Relaxed surfaces of PdTe (P63/mmc)

Miller indices refer to the conventional cell with roughly a = 4.1 Å, c = 5.7 Å. A slab's termination, or an adsorbate's site, needn't be the most stable one. Unless it was free, the lattice is the bulk crystal's, which may come from another functional.

A (10-11) slab (20 Pd and 20 Te atoms), relaxed in PBEsol:
40
Lattice="6.9877 0 0 -2.4735 7.9384 0 0 0 29.4354" pbc="T T F"
Te 1.471 6.7 7.92
Te 2.943 2.477 8.164
Te -1.515 5.524 8.462
Pd 0.814 4.256 8.676
Pd 1.857 0.116 8.907
Te -0.259 1.832 8.9
Pd 3.559 7.203 9.316
Pd 3.364 4.49 9.839
Pd 4.372 1.492 10.258
Pd -1.445 6.059 11.123
Te 1.037 4.569 11.358
Te 2.171 0.642 11.533
Pd -0.149 2.122 11.651
Te 3.192 7.577 11.934
Te 4.551 3.605 12.007
Pd 0.728 6.656 13.073
Pd 2.102 2.836 13.221
Te -0.319 2.108 14.515
Te -1.537 6.042 14.518
Pd 3.019 7.476 14.645
Pd 4.34 3.526 14.79
Te 3.163 0.956 14.921
Te 1.908 4.96 14.918
Pd 0.743 0.228 16.214
Pd -0.357 4.346 16.363
Te 2.808 7.397 17.428
Te 4.167 3.425 17.501
Pd 2.994 0.942 17.784
Te 0.674 2.422 17.902
Te -0.666 6.433 18.078
Pd 1.816 4.943 18.312
Pd 5.461 1.571 19.177
Pd 3.995 6.512 19.597
Pd 3.8 3.799 20.12
Te 3.104 1.231 20.535
Pd 0.988 2.948 20.529
Pd -0.443 6.747 20.76
Te 1.886 5.478 20.973
Te -0.098 0.587 21.271
Te -1.1 4.302 21.516

A (10-11) slab (10 Pd and 10 Te atoms), relaxed in PBEsol with the first 8 atoms held:
20
Lattice="4.1574 0 0 2.0787 6.6714 0 0 0 28.1725" pbc="T T F"
Te 4.157 2.251 11.434
Pd 2.079 0.421 11.687
Te 2.079 5.263 11.939
Pd 2.079 2.785 13.202
Te 2.079 0.308 14.465
Pd 2.079 5.149 14.718
Te 4.157 3.32 14.97
Pd 4.157 0.842 16.233
Pd 2.079 6.476 7.591
Te 2.079 4.014 8.301
Pd 4.157 2.348 8.7
Te 2.079 0.574 8.875
Pd 4.157 4.732 10.145
Te 2.079 4.998 17.532
Te 2.079 1.335 17.887
Pd 4.157 3.144 17.883
Pd 4.157 5.626 19.281
Pd 2.079 1.521 20.544
Te 4.157 3.179 20.621
Te 2.079 6.466 20.995

A (10-10) slab (8 Pd and 8 Te atoms), relaxed in PBEsol:
16
Lattice="4.1574 0 0 0 5.6164 0 0 0 27.4816" pbc="T T F"
Te 0 4.212 7.283
Pd 2.079 2.816 8.419
Pd 2.079 5.609 8.419
Te 0 1.404 9.454
Te 2.079 4.212 10.813
Pd 0 0.002 11.924
Pd 0 2.807 11.924
Te 2.079 1.404 13.104
Te 0 4.212 14.377
Pd 2.079 2.81 15.558
Pd 2.079 5.615 15.558
Te 0 1.404 16.669
Te 2.079 4.212 18.028
Pd 0 0.008 19.063
Pd 0 2.8 19.063
Te 2.079 1.404 20.199

A (20-21) slab (28 Pd and 28 Te atoms), relaxed in PBEsol with the first 18 atoms held:
56
Lattice="8.3148 0 0 2.0787 11.7958 0 0 0 26.2801" pbc="T T F"
Pd 2.079 1.575 11.426
Pd 6.236 1.575 11.426
Te 2.079 11.668 12.14
Te 6.236 11.668 12.14
Pd 2.079 4.249 12.283
Pd 6.236 4.249 12.283
Te 4.157 8.627 12.426
Te 8.315 8.627 12.426
Pd 2.079 6.924 13.14
Pd 6.236 6.924 13.14
Te 4.157 5.22 13.854
Te 8.315 5.22 13.854
Pd 2.079 9.598 13.997
Pd 6.236 9.598 13.997
Te 2.079 2.18 14.14
Te 6.236 2.18 14.14
Pd 4.157 0.476 14.854
Pd 8.315 0.476 14.854
Te 2.011 4.245 7.483
Te 6.286 4.258 7.491
Pd 4.153 2.697 8.197
Pd 8.311 2.509 8.282
Te 2.058 9.065 8.521
Te 2.213 0.992 8.709
Te 6.097 0.992 8.692
Te 6.223 9.625 8.936
Pd 4.142 5.305 8.971
Pd 8.308 5.261 9.005
Pd 2.079 11.53 9.024
Pd 4.158 7.993 9.715
Pd 8.283 7.985 9.73
Te 2.071 6.333 10.382
Te 6.222 6.366 10.371
Pd 4.285 10.683 10.549
Pd 8.172 10.69 10.528
Te 4.157 3.29 10.85
Te 8.315 3.267 10.872
Te 4.158 10.557 15.43
Te 8.315 10.58 15.408
Pd 4.03 3.164 15.731
Pd 8.457 3.157 15.752
Te 2.093 7.482 15.909
Te 6.244 7.514 15.898
Pd 8.347 5.862 16.55
Pd 4.157 5.854 16.565
Pd 6.235 2.318 17.256
Te 2.091 4.222 17.345
Pd 4.173 8.542 17.309
Pd 8.322 8.586 17.275
Te 4.023 1.06 17.571
Te 8.454 1.059 17.588
Te 6.257 4.782 17.76
Pd 8.319 11.338 17.999
Pd 4.162 11.15 18.083
Te 2.029 9.589 18.789
Te 6.304 9.602 18.797

A (21-30) slab (16 Pd and 16 Te atoms), relaxed in PBEsol:
32
Lattice="5.6164 0 0 0 10.9995 0 0 0 24.7131" pbc="T T F"
Te 4.212 10.231 7.289
Pd 2.822 8.032 7.949
Pd 5.603 8.032 7.949
Te 1.404 5.791 8.048
Te 4.212 3.109 8.453
Pd 2.827 0.848 9.03
Pd 5.598 0.848 9.03
Te 1.404 9.633 9.499
Te 4.212 7.025 9.979
Pd 0.005 4.718 10.22
Pd 2.803 4.718 10.22
Te 1.404 2.401 10.671
Te 4.212 10.951 11.279
Pd 0.001 8.624 11.725
Pd 2.807 8.624 11.725
Te 1.404 6.265 12.131
Te 4.212 3.949 12.582
Pd 2.809 1.59 12.988
Pd 5.615 1.59 12.988
Te 1.404 10.263 13.434
Te 4.212 7.813 14.042
Pd 2.814 5.496 14.493
Pd 5.611 5.496 14.493
Te 1.404 3.189 14.734
Te 4.212 0.581 15.214
Pd 0.018 9.366 15.683
Pd 2.79 9.366 15.683
Te 1.404 7.104 16.26
Te 4.212 4.423 16.665
Pd 0.014 2.182 16.764
Pd 2.794 2.182 16.764
Te 1.404 10.982 17.424
